Relaxed surfaces of AcNbO4 (P2/c)

Miller indices refer to the conventional cell with roughly a = 5.5 Å, b = 5.8 Å, c = 5.5 Å, beta = 97.0°. A slab's termination, or an adsorbate's site, needn't be the most stable one. Unless it was free, the lattice is the bulk crystal's, which may come from another functional.

A (11-1) slab (8 Ac, 8 Nb and 32 O atoms), relaxed in r2SCAN:
48
Lattice="7.4319 0 0 3.5729 7.1411 0 0 0 28.1903" pbc="T T F"
O 3.359 2.1 7.853
O 4.034 6.253 8.333
O 6.465 1.553 8.467
O 8.712 5.774 8.766
O 5.983 4.088 8.898
Ac 6.361 6.62 9.011
Nb 4.621 2.684 9.053
Ac 8.384 3.191 9.08
Nb 10.111 6.96 9.277
O 4.636 1.068 10.107
O 3.31 3.577 10.067
O 1.117 0.988 10.292
O 10.305 6.548 11.194
O 7.94 3.92 11.518
O 6.484 6.285 11.481
Nb 1.137 0.476 12.183
O 5.307 3.405 12.253
Ac 2.892 4.289 12.408
Ac 4.825 0.793 12.516
O 2.465 1.675 12.635
Nb 6.609 4.661 12.611
O 7.21 1.224 13.205
O 4.821 5.929 13.257
O 8.433 5.693 13.626
O 6.717 4.23 14.564
O 2.897 3.993 14.933
O 4.367 1.557 14.985
O 1.681 1.107 15.555
Nb 8.541 5.261 15.58
Ac 6.752 1.988 15.674
Ac 4.826 5.633 15.783
O 9.843 6.518 15.937
Nb 3.008 2.305 16.007
O 8.666 3.637 16.709
O 7.21 6.002 16.672
O 4.845 3.374 16.996
O 3.028 1.793 17.898
O 6.941 1.713 18.083
O 4.408 6.346 18.123
Nb 5.039 2.962 18.914
Nb 6.956 0.097 19.137
Ac 6.766 6.731 19.111
Ac 8.789 3.302 19.179
O 9.167 5.834 19.293
O 6.438 4.148 19.425
O 5.112 1.229 19.723
O 3.685 3.67 19.857
O 0.786 0.681 20.338

A (111) slab (8 Ac, 8 Nb and 32 O atoms), relaxed in r2SCAN:
48
Lattice="7.9851 0 0 3.9862 7.0638 0 0 0 28.3979" pbc="T T F"
O 10.734 5.588 7.786
O 6.703 2.388 8.686
O 3.667 1.762 8.806
O 5.316 4.775 9.032
Ac 9.246 2.663 9.334
O 0.894 0.284 9.436
Nb 5.118 2.892 9.396
Nb 3.421 5.924 9.362
Ac 7.234 6.354 9.462
O 3.16 4.153 10.202
O 9.789 6.624 10.157
O 7.757 4.133 10.793
O 5.253 2.489 11.223
O 1.639 2.368 11.823
O 6.986 7.022 11.765
O 4.058 6.423 12.059
Ac 5.648 0.357 12.501
Nb 1.407 0.554 12.584
Nb 7.885 3.75 12.606
Ac 3.681 3.891 12.625
O 9.287 4.934 13.052
O 7.669 1.875 13.268
O 6.278 4.361 13.302
O 4.036 1.716 14.015
O 1.627 0.196 14.383
O 5.98 0.037 15.13
O 3.372 4.615 15.096
O 8.348 4.042 15.346
Nb 4.256 1.358 15.814
Ac 5.969 5.085 15.773
Nb 9.75 5.225 15.792
Ac 8 1.555 15.897
O 5.592 2.553 16.339
O 2.664 1.954 16.633
O 8.011 6.608 16.575
O 4.397 6.487 17.175
O 9.878 4.843 17.604
O 7.845 2.352 18.241
O 6.489 4.822 18.195
Ac 2.416 2.622 18.936
O 4.77 1.628 18.961
Nb 6.228 3.052 19.036
Nb 4.532 6.083 19.002
Ac 8.389 6.313 19.064
O 4.333 4.201 19.366
O 1.997 0.15 19.592
O 10.932 6.588 19.711
O 6.901 3.388 20.612
